Relaxed structures from a DFT study of the Ga vacancy at the threading screw (c-type) dislocation in GaN (P63mc)

They can include metastable forms and reference structures, such as a clean host or a free molecule. Learned potentials proposed many of the starting structures, and made any amorphous part.

The defect in the dipole's cell (Ga335N336, charge +3), relaxed in r2SCAN:
671
Lattice="17.5781 -19.2567 2.5678 20.6375 19.2567 -2.5087 0 0 10.3674" pbc="T T T"
N 15.352 13.328 -1.367
N 16.954 10.553 -1.333
N 23.306 10.56 -1.319
N 24.894 13.329 -1.298
N 20.13 10.556 -1.249
N 18.532 13.323 -1.181
N 21.714 13.325 -1.163
N 23.297 16.092 -0.989
Ga 13.756 8.709 -0.906
Ga 26.512 8.706 -0.922
N 20.11 16.084 -0.94
Ga 15.336 11.471 -0.786
Ga 15.362 5.97 -0.66
Ga 24.922 5.97 -0.724
Ga 16.943 8.718 -0.683
Ga 23.325 8.719 -0.69
Ga 24.918 11.465 -0.748
Ga 20.135 8.717 -0.609
Ga 18.53 11.465 -0.616
Ga 21.725 11.466 -0.605
Ga 16.921 14.212 -0.556
Ga 18.549 5.968 -0.519
Ga 21.739 5.968 -0.536
Ga 20.119 14.209 -0.456
Ga 23.313 14.214 -0.512
Ga 23.354 3.218 -0.375
Ga 16.972 3.219 -0.336
Ga 20.16 3.22 -0.29
N 4.245 3.242 -0.24
Ga 18.511 16.947 -0.227
Ga 21.701 16.958 -0.22
N 9.29 0.541 0.019
Ga 15.4 0.476 -0.021
Ga 18.592 0.472 -0.002
Ga 21.796 0.477 0.007
Ga 25.013 0.479 0.022
Ga 12.258 0.593 -0.025
N 32.796 3.192 -0.008
N 7.48 3.246 0.082
Ga 2.626 2.287 0.239
Ga 23.392 -2.266 0.424
Ga 5.811 2.303 0.372
Ga 34.453 2.264 0.378
N 31.208 5.929 0.437
N 28.208 -3.311 0.546
Ga 13.833 -2.276 0.482
N 9.05 5.954 0.522
Ga 31.236 2.185 0.614
N 29.557 3.123 0.597
Ga 26.574 -2.361 0.737
N 10.619 8.712 0.713
N 29.649 8.709 0.704
N 29.788 -5.969 0.844
Ga 24.969 -5.033 0.824
N 8.955 -3.184 0.781
N 10.717 3.205 0.834
Ga 32.858 5.006 0.813
N 7.408 -5.951 0.906
Ga 12.288 -5.124 0.914
Ga 7.378 5.067 0.89
N 28.055 5.936 0.861
N 29.029 -0.389 1.012
Ga 8.999 2.47 0.967
N 12.222 5.949 0.978
N 13.79 8.709 1.049
N 26.481 8.713 1.033
Ga 10.647 -7.81 1.131
Ga 26.553 -7.801 1.109
Ga 10.706 -2.706 1.134
N 27.665 0.109 1.123
N 31.315 -3.127 1.203
N 26.455 3.157 1.241
N 24.898 5.943 1.232
Ga 8.984 7.795 1.168
N 15.375 11.471 1.169
N 24.895 11.487 1.208
Ga 28.129 -5.08 1.253
N 5.84 -3.151 1.324
Ga 29.679 4.966 1.251
N 15.37 5.926 1.297
N 16.957 8.702 1.271
N 20.133 8.71 1.345
N 23.31 8.715 1.264
N 18.544 11.472 1.337
N 21.719 11.479 1.348
Ga 9.032 -5.072 1.367
N 13.786 3.132 1.433
Ga 10.586 5.047 1.406
N 18.548 5.938 1.436
N 21.725 5.946 1.418
N 16.96 14.234 1.398
N 23.302 14.247 1.443
Ga 7.463 -7.807 1.482
Ga 29.74 -7.799 1.473
N 34.496 -3.161 1.543
Ga 29.594 -2.248 1.513
Ga 28.027 2.092 1.496
Ga 12.164 7.801 1.548
Ga 28.106 7.77 1.499
N 20.128 14.237 1.498
N 16.968 3.166 1.62
N 23.316 3.178 1.58
Ga 31.297 -5.016 1.715
N 7.286 -0.321 1.671
N 20.148 3.177 1.665
Ga 26.525 5.02 1.736
Ga 13.751 10.549 1.665
Ga 26.511 10.539 1.694
N 18.533 16.993 1.727
N 21.707 16.998 1.735
Ga 5.868 -5.038 1.784
N 4.197 -0.395 1.815
Ga 15.347 7.793 1.842
Ga 24.924 7.791 1.811
Ga 7.41 -2.235 1.905
N 1.042 -0.414 1.858
N 32.914 -0.388 1.883
N 36.094 -0.42 1.925
N 12.207 0.266 1.916
N 15.394 0.39 1.936
Ga 13.755 5.037 1.869
Ga 16.938 10.543 1.897
Ga 23.325 10.548 1.91
Ga 15.343 13.285 1.863
Ga 24.914 13.299 1.929
N 18.58 0.416 1.954
N 21.762 0.418 1.965
N 24.91 0.404 1.97
Ga 23.332 5.055 2.045
Ga 18.54 7.798 1.989
Ga 21.733 7.801 1.98
Ga 20.131 10.547 1.981
Ga 18.53 13.289 2.048
Ga 12.21 2.23 2.055
Ga 16.953 5.046 2.09
Ga 20.144 5.052 2.146
Ga 21.722 13.295 2.066
Ga 4.247 -2.289 2.195
Ga 32.875 -2.308 2.182
N 2.625 2.346 2.195
Ga 24.913 2.313 2.232
Ga 23.309 16.045 2.239
N 15.395 -16.036 2.303
N 18.61 -16.027 2.254
N 17.009 -2.337 2.277
N 20.203 -2.327 2.271
Ga 15.384 2.289 2.306
N 34.451 2.334 2.343
N 5.81 2.385 2.324
Ga 20.118 16.036 2.288
N 13.823 -2.369 2.434
N 23.408 -2.325 2.383
Ga 18.564 2.301 2.387
Ga 21.744 2.307 2.38
N 17 -13.295 2.498
N 20.21 -13.283 2.515
N 18.609 -5.07 2.49
N 13.785 -13.304 2.637
N 18.606 -10.549 2.607
N 17.006 -7.816 2.629
N 20.209 -7.805 2.625
N 15.412 -5.084 2.585
N 21.808 -5.063 2.553
Ga 2.614 0.459 2.596
Ga 5.735 0.482 2.58
Ga 8.764 0.453 2.61
N 31.247 2.372 2.609
N 23.417 -13.279 2.703
N 15.4 -10.563 2.675
N 21.811 -10.541 2.693
N 26.622 -2.381 2.681
Ga 13.838 -0.467 2.735
Ga 17.003 -0.453 2.694
Ga 20.174 -0.444 2.702
Ga 34.555 0.441 2.698
Ga 37.679 0.451 2.672
Ga 17.013 -16.976 2.803
N 13.808 -7.833 2.788
N 23.411 -7.799 2.774
N 25.001 -5.054 2.782
Ga 26.424 -0.487 2.771
Ga 23.329 -0.431 2.754
N 7.416 5.085 2.844
N 32.845 5.08 2.771
N 12.189 -10.56 2.891
N 25.016 -10.544 2.934
N 12.233 -5.106 2.865
Ga 31.677 0.606 2.88
N 8.947 2.334 2.899
Ga 18.615 -3.202 2.982
Ga 21.793 -3.192 3.035
N 10.686 -2.463 2.987
Ga 10.74 -0.561 3.032
Ga 4.191 3.219 2.988
Ga 15.414 -14.231 3.116
Ga 18.604 -14.222 3.061
N 10.604 -7.791 3.087
N 26.602 -7.787 3.066
Ga 15.45 -3.216 3.065
N 9.03 7.781 3.125
Ga 21.785 -14.211 3.158
Ga 17.015 -11.476 3.233
Ga 20.198 -11.462 3.245
Ga 17.029 -5.967 3.205
Ga 20.205 -5.951 3.193
N 28.2 -5.028 3.215
Ga 32.895 3.227 3.204
N 29.629 4.99 3.206
Ga 15.433 -8.735 3.337
Ga 18.612 -8.714 3.259
Ga 21.792 -8.702 3.336
Ga 23.38 -5.946 3.34
N 9.001 -5.02 3.322
Ga 24.972 -3.189 3.264
Ga 7.333 3.234 3.316
Ga 13.823 -11.483 3.372
Ga 23.378 -11.451 3.416
N 7.426 -7.775 3.438
N 29.781 -7.784 3.43
Ga 13.865 -6.001 3.388
Ga 12.353 -3.278 3.422
N 10.629 4.992 3.366
N 29.877 -2.327 3.467
N 27.96 2.107 3.537
N 12.203 7.769 3.505
N 28.065 7.771 3.456
Ga 12.235 -8.732 3.559
Ga 24.972 -8.702 3.561
N 13.78 10.549 3.62
N 26.482 10.548 3.649
Ga 10.636 -11.5 3.651
Ga 10.653 -5.967 3.729
Ga 26.552 -5.942 3.653
N 5.841 -4.992 3.74
N 31.381 -5.032 3.671
Ga 29.59 3.138 3.723
N 26.468 5.005 3.694
Ga 31.269 5.92 3.659
Ga 8.978 5.951 3.746
Ga 28.157 -3.187 3.782
N 13.793 4.993 3.824
N 15.371 7.775 3.797
N 24.893 7.784 3.766
N 15.35 13.334 3.817
Ga 9.055 -8.725 3.882
Ga 28.147 -8.704 3.894
N 7.421 -2.184 3.856
N 18.544 7.787 3.942
N 21.718 7.792 3.933
Ga 10.572 8.717 3.94
Ga 29.693 8.694 3.93
N 16.95 10.554 3.851
N 20.127 10.557 3.935
N 23.306 10.555 3.864
N 24.888 13.318 3.885
Ga 9.035 -3.222 4.021
N 12.233 2.175 3.994
Ga 10.593 3.189 4.042
N 16.964 5.015 4.043
N 23.3 5.029 3.999
N 18.528 13.324 4.003
N 21.711 13.323 4.021
Ga 7.46 -5.967 4.145
Ga 29.733 -5.958 4.073
N 32.96 -2.262 4.139
N 4.25 -2.241 4.15
N 20.135 5.027 4.099
Ga 28.104 5.94 4.094
N 24.859 2.262 4.183
Ga 12.165 5.958 4.208
N 20.103 16.086 4.244
N 23.285 16.087 4.196
N 15.385 2.246 4.258
N 18.559 2.264 4.341
N 21.726 2.271 4.334
Ga 13.751 8.718 4.277
Ga 26.516 8.704 4.261
Ga 31.335 -3.255 4.43
Ga 29.843 -0.694 4.398
Ga 26.516 3.202 4.427
Ga 15.334 11.475 4.399
Ga 24.917 11.459 4.437
Ga 5.871 -3.203 4.545
N 2.649 0.498 4.548
N 5.853 0.525 4.522
Ga 15.352 5.963 4.522
Ga 24.925 5.962 4.456
Ga 16.939 8.717 4.5
Ga 23.327 8.714 4.493
N 16.977 -0.49 4.648
N 37.681 0.489 4.626
Ga 13.763 3.211 4.647
Ga 21.734 5.975 4.648
Ga 20.132 8.719 4.575
Ga 18.528 11.466 4.568
Ga 21.724 11.464 4.578
Ga 16.919 14.217 4.63
N 13.768 -0.507 4.692
N 20.165 -0.48 4.658
N 23.329 -0.471 4.711
N 26.421 -0.462 4.716
N 31.37 0.407 4.735
N 34.511 0.481 4.652
Ga 18.543 5.97 4.664
Ga 20.117 14.21 4.728
Ga 23.311 14.21 4.672
N 17.011 -16.922 4.76
Ga 34.511 -3.234 4.765
Ga 28.011 0.54 4.832
Ga 16.961 3.219 4.847
Ga 23.328 3.241 4.809
N 18.6 -3.224 4.937
Ga 7.457 -0.46 4.936
N 4.251 3.239 4.945
Ga 20.147 3.227 4.893
N 18.607 -14.177 5.015
N 15.391 -3.233 5.022
N 21.807 -3.217 4.991
Ga 4.247 -0.46 5.044
Ga 18.504 16.955 4.958
Ga 21.693 16.958 4.964
N 15.406 -14.184 5.072
N 21.802 -14.165 5.112
N 20.213 -5.958 5.147
Ga 1.059 -0.468 5.089
N 10.469 -0.43 5.059
N 17.008 -11.446 5.186
N 20.21 -11.435 5.198
N 18.611 -8.702 5.212
N 17.006 -5.968 5.159
N 25.03 -3.187 5.223
Ga 32.97 -0.54 5.164
Ga 36.106 -0.48 5.164
Ga 12.196 0.47 5.173
Ga 15.39 0.471 5.161
Ga 18.574 0.474 5.184
Ga 21.742 0.49 5.206
Ga 24.893 0.53 5.187
N 32.824 3.218 5.159
N 13.803 -11.449 5.326
N 15.407 -8.712 5.29
N 21.816 -8.694 5.29
N 13.801 -5.977 5.341
N 23.423 -5.949 5.296
N 9.257 0.367 5.346
N 7.479 3.242 5.277
N 23.409 -11.435 5.369
N 12.187 -3.229 5.36
Ga 2.629 2.287 5.424
Ga 15.427 -16.057 5.53
Ga 18.603 -16.05 5.482
N 12.197 -8.717 5.514
N 25.015 -8.704 5.516
Ga 17.013 -2.283 5.506
Ga 20.195 -2.274 5.498
N 10.601 -11.484 5.608
N 26.614 -5.938 5.606
Ga 23.373 -2.253 5.603
Ga 5.813 2.286 5.559
Ga 34.467 2.268 5.571
N 31.223 5.948 5.618
Ga 17.012 -13.303 5.728
Ga 20.19 -13.29 5.745
N 10.592 -5.95 5.685
Ga 18.612 -5.033 5.72
Ga 13.842 -2.281 5.673
N 29.548 3.191 5.687
N 9.049 5.958 5.705
Ga 18.606 -10.543 5.837
N 9.016 -8.716 5.838
N 28.193 -8.711 5.85
Ga 15.431 -5.046 5.815
Ga 21.795 -5.022 5.784
N 28.224 -3.107 5.756
Ga 31.253 2.332 5.838
Ga 13.832 -13.303 5.862
Ga 23.363 -13.278 5.933
Ga 15.423 -10.556 5.905
Ga 21.788 -10.53 5.924
Ga 17.019 -7.795 5.86
Ga 20.202 -7.782 5.856
Ga 26.541 -2.159 5.911
N 10.617 8.717 5.896
N 29.65 8.717 5.886
Ga 13.834 -7.815 6.018
Ga 23.388 -7.773 6.005
N 29.774 -5.928 6.026
Ga 24.975 -4.998 6.012
N 8.946 -3.172 5.983
N 10.725 3.222 6.022
Ga 32.875 5.029 6.012
N 28.056 5.954 6.049
Ga 12.23 -10.567 6.117
N 7.426 -5.942 6.101
Ga 12.252 -5.062 6.1
Ga 10.637 -2.292 6.097
Ga 9.031 2.418 6.075
Ga 7.384 5.058 6.08
Ga 24.975 -10.538 6.161
N 12.221 5.957 6.164
N 13.79 8.715 6.232
N 26.48 8.722 6.216
Ga 10.646 -7.8 6.313
Ga 26.563 -7.769 6.292
Ga 28.136 -4.974 6.411
N 31.309 -3.109 6.39
N 26.473 3.179 6.382
Ga 29.695 5.007 6.429
N 24.892 5.954 6.409
Ga 8.983 7.798 6.351
N 23.308 8.72 6.446
N 15.374 11.475 6.353
N 24.895 11.492 6.392
N 5.81 -3.179 6.504
N 15.378 5.936 6.477
N 16.96 8.707 6.454
N 20.134 8.711 6.529
N 18.544 11.476 6.521
N 21.719 11.481 6.532
Ga 9.06 -5.026 6.554
N 13.812 3.158 6.603
Ga 10.583 5.056 6.592
N 18.552 5.94 6.619
N 21.728 5.946 6.603
N 16.957 14.241 6.584
N 23.304 14.249 6.627
Ga 7.469 -7.799 6.665
Ga 29.73 -7.772 6.656
N 34.492 -3.156 6.725
Ga 12.164 7.807 6.731
Ga 28.105 7.785 6.686
N 20.128 14.239 6.681
N 28.225 0.421 6.843
N 16.978 3.171 6.804
N 20.16 3.177 6.849
N 23.336 3.177 6.767
Ga 13.749 10.555 6.846
Ga 31.298 -5.007 6.901
Ga 29.688 -2.161 6.897
N 7.153 -0.41 6.868
Ga 28.119 2.375 6.927
Ga 26.515 5.043 6.919
Ga 26.513 10.548 6.876
N 18.532 16.993 6.911
N 21.708 16.998 6.919
Ga 5.864 -5.055 6.965
N 1.022 -0.414 7.043
N 4.165 -0.4 6.996
Ga 13.764 5.05 7.047
Ga 15.349 7.8 7.025
Ga 24.922 7.8 6.995
Ga 15.339 13.291 7.045
Ga 7.387 -2.296 7.096
N 32.865 -0.373 7.103
N 36.062 -0.411 7.119
N 12.287 0.33 7.133
N 15.423 0.401 7.119
N 18.601 0.418 7.141
Ga 16.938 10.547 7.081
Ga 23.325 10.552 7.094
Ga 24.918 13.305 7.113
N 21.801 0.421 7.163
N 25.04 0.411 7.17
Ga 12.242 2.269 7.217
Ga 23.337 5.056 7.233
Ga 18.541 7.8 7.173
Ga 21.734 7.802 7.165
Ga 20.131 10.549 7.165
Ga 18.528 13.293 7.231
Ga 21.723 13.297 7.249
Ga 16.957 5.05 7.273
Ga 20.147 5.053 7.33
N 18.615 -16.025 7.437
Ga 4.236 -2.293 7.377
Ga 32.881 -2.294 7.386
N 29.437 -0.212 7.381
Ga 8.784 0.345 7.417
N 2.621 2.345 7.379
Ga 24.949 2.322 7.419
Ga 23.312 16.046 7.421
N 15.403 -16.032 7.486
N 17.015 -2.335 7.461
N 20.21 -2.323 7.454
Ga 15.395 2.299 7.488
N 34.444 2.341 7.526
N 5.805 2.365 7.508
Ga 20.118 16.038 7.471
N 13.838 -2.352 7.625
N 23.413 -2.309 7.557
Ga 18.575 2.303 7.571
Ga 21.761 2.31 7.568
N 17.004 -13.292 7.682
N 20.214 -13.282 7.699
N 18.613 -5.067 7.674
N 21.814 -5.052 7.738
N 13.794 -13.295 7.818
N 18.608 -10.547 7.79
N 17.009 -7.813 7.813
N 20.212 -7.8 7.809
N 15.416 -5.079 7.769
Ga 2.594 0.457 7.779
Ga 5.699 0.466 7.784
N 31.233 2.433 7.784
N 23.421 -13.28 7.89
N 15.403 -10.558 7.858
N 21.815 -10.536 7.878
N 26.641 -2.157 7.94
Ga 13.878 -0.451 7.922
Ga 17.023 -0.45 7.877
Ga 20.204 -0.441 7.888
Ga 23.418 -0.417 7.927
Ga 34.482 0.449 7.891
Ga 37.655 0.452 7.857
Ga 31.322 0.552 7.887
Ga 17.02 -16.974 7.989
N 13.809 -7.825 7.971
N 23.416 -7.782 7.959
N 25.02 -5.006 7.964
Ga 26.753 -0.214 8.032
N 7.425 5.05 8.031
N 32.852 5.075 7.965
N 12.194 -10.552 8.073
N 25.014 -10.541 8.117
N 12.23 -5.094 8.051
N 10.689 -2.379 8.101
Ga 10.785 -0.498 8.091
N 8.953 2.219 8.051
Ga 18.608 -14.22 8.245
N 26.599 -7.781 8.246
Ga 18.621 -3.199 8.165
Ga 21.805 -3.179 8.219
Ga 4.193 3.213 8.169
Ga 15.42 -14.227 8.301
Ga 21.789 -14.213 8.341
N 10.606 -7.783 8.271
Ga 15.455 -3.213 8.251
N 9.028 7.77 8.308
Ga 17.018 -11.473 8.416
Ga 20.201 -11.459 8.429
Ga 18.615 -8.711 8.443
Ga 17.032 -5.964 8.388
Ga 20.211 -5.946 8.376
N 28.187 -5.02 8.362
Ga 25.002 -3.118 8.42
Ga 32.874 3.202 8.4
N 29.644 5.029 8.394
Ga 15.434 -8.729 8.518
Ga 21.797 -8.695 8.519
Ga 23.395 -5.922 8.518
N 9.017 -4.991 8.515
Ga 12.311 -3.246 8.531
Ga 7.369 3.178 8.476
Ga 13.828 -11.475 8.556
Ga 23.38 -11.453 8.6
N 7.43 -7.765 8.622
N 29.776 -7.773 8.611
Ga 13.862 -5.99 8.558
N 10.625 4.986 8.552
N 28.062 7.783 8.642
Ga 12.237 -8.724 8.74
Ga 24.971 -8.699 8.742
N 12.204 7.764 8.689
Ga 10.642 -11.484 8.834
Ga 26.552 -5.936 8.827
N 29.845 -2.321 8.84
N 27.984 2.3 8.806
Ga 31.281 5.935 8.844
N 13.79 10.534 8.801
N 26.476 10.549 8.832
Ga 10.656 -5.957 8.908
N 5.843 -4.985 8.924
N 31.378 -5.024 8.852
N 26.448 5.031 8.874
Ga 8.975 5.939 8.93
N 24.886 7.792 8.95
Ga 28.152 -3.207 8.978
Ga 29.613 3.195 9.001
N 13.807 5.014 9.005
N 15.379 7.777 8.98
Ga 9.056 -8.716 9.064
Ga 28.145 -8.698 9.077
N 7.442 -2.18 9.056
N 18.548 7.785 9.126
N 21.721 7.789 9.118
Ga 10.571 8.705 9.124
Ga 29.694 8.695 9.115
Ga 9.095 -3.168 9.166
N 12.275 2.249 9.155
Ga 10.596 3.181 9.223
N 16.97 5.015 9.227
N 23.306 5.017 9.186
Ga 7.468 -5.95 9.315
Ga 29.728 -5.945 9.253
N 32.955 -2.256 9.33
N 4.256 -2.24 9.333
N 20.14 5.021 9.283
Ga 28.097 5.948 9.271
N 24.901 2.232 9.379
N 15.392 2.253 9.444
Ga 12.167 5.955 9.389
Ga 29.586 -0.498 9.536
N 18.569 2.262 9.525
N 21.744 2.263 9.52
Ga 31.332 -3.246 9.637
Ga 26.542 3.221 9.64
Ga 5.886 -3.195 9.732
N 2.644 0.497 9.733
N 5.841 0.532 9.723
N 16.985 -0.487 9.833
N 20.196 -0.48 9.843
N 31.274 0.454 9.845
N 34.476 0.478 9.843
N 37.668 0.488 9.81
Ga 13.786 3.246 9.836
N 17.007 -16.921 9.944
N 13.755 -0.492 9.877
N 23.424 -0.485 9.883
Ga 34.505 -3.223 9.953
N 10.398 0.102 9.978
N 18.604 -3.222 10.121
Ga 7.461 -0.416 10.077
N 18.608 -14.179 10.199
N 15.387 -3.227 10.208
N 21.816 -3.214 10.177
Ga 4.24 -0.463 10.231
N 15.408 -14.185 10.256
N 21.803 -14.172 10.294
N 17.009 -5.966 10.342
N 20.215 -5.959 10.331
Ga 1.051 -0.467 10.27
Ga 32.865 -0.494 10.265
Ga 36.08 -0.478 10.334
N 17.011 -11.448 10.369
N 20.21 -11.439 10.381
N 18.612 -8.703 10.395
N 25.019 -3.224 10.379
N 26.811 -0.462 10.354
N 13.807 -11.449 10.51
N 15.414 -8.718 10.472
N 21.814 -8.702 10.472
N 13.822 -5.995 10.515
N 23.417 -5.961 10.475
N 12.201 -3.267 10.509
N 23.41 -11.452 10.553
Ga 15.419 -16.059 10.713
Ga 18.6 -16.051 10.666
N 12.201 -8.715 10.697
N 25.007 -8.723 10.698
Ga 17.015 -2.281 10.69
Ga 20.202 -2.274 10.682
N 10.607 -11.471 10.791
N 26.599 -5.986 10.786
Ga 17.013 -13.305 10.911
Ga 20.192 -13.293 10.928
N 10.595 -5.956 10.872
Ga 18.615 -5.033 10.904
Ga 13.833 -13.307 11.048
Ga 18.607 -10.544 11.021
N 9.014 -8.714 11.021
N 28.193 -8.727 11.034
Ga 17.022 -7.795 11.043
Ga 20.203 -7.784 11.039
Ga 15.438 -5.043 10.999
Ga 21.796 -5.025 10.966
Ga 23.37 -13.299 11.114
Ga 15.427 -10.56 11.089
Ga 21.789 -10.539 11.106
Ga 13.845 -7.829 11.203
Ga 23.384 -7.785 11.187
Ga 12.235 -10.565 11.302
Ga 24.971 -10.552 11.345
